Relaxed surfaces of SrK2Tc2O5F2 (I4/mmm)

Miller indices refer to the conventional cell with roughly a = 4.0 Å, c = 21.4 Å. A slab's termination, or an adsorbate's site, needn't be the most stable one. Unless it was free, the lattice is the bulk crystal's, which may come from another functional.

A (001) slab (4 F, 4 K, 10 O, 2 Sr and 4 Tc atoms), relaxed in r2SCAN:
24
Lattice="5.5807 0 0 0 5.5807 0 0 0 23.6525" pbc="T T F"
F 0 0 7.789
F 2.79 2.79 7.789
K 2.79 0 7.919
K 0 2.79 7.919
Tc 0 0 9.875
O 1.395 1.395 9.874
O 4.186 1.395 9.874
Tc 2.79 2.79 9.875
O 1.395 4.186 9.874
O 4.186 4.186 9.874
O 0 0 11.826
Sr 2.79 0 11.826
Sr 0 2.79 11.826
O 2.79 2.79 11.826
Tc 0 0 13.778
O 1.395 1.395 13.778
O 4.186 1.395 13.778
Tc 2.79 2.79 13.778
O 1.395 4.186 13.778
O 4.186 4.186 13.778
K 2.79 0 15.733
K 0 2.79 15.733
F 0 0 15.864
F 2.79 2.79 15.864
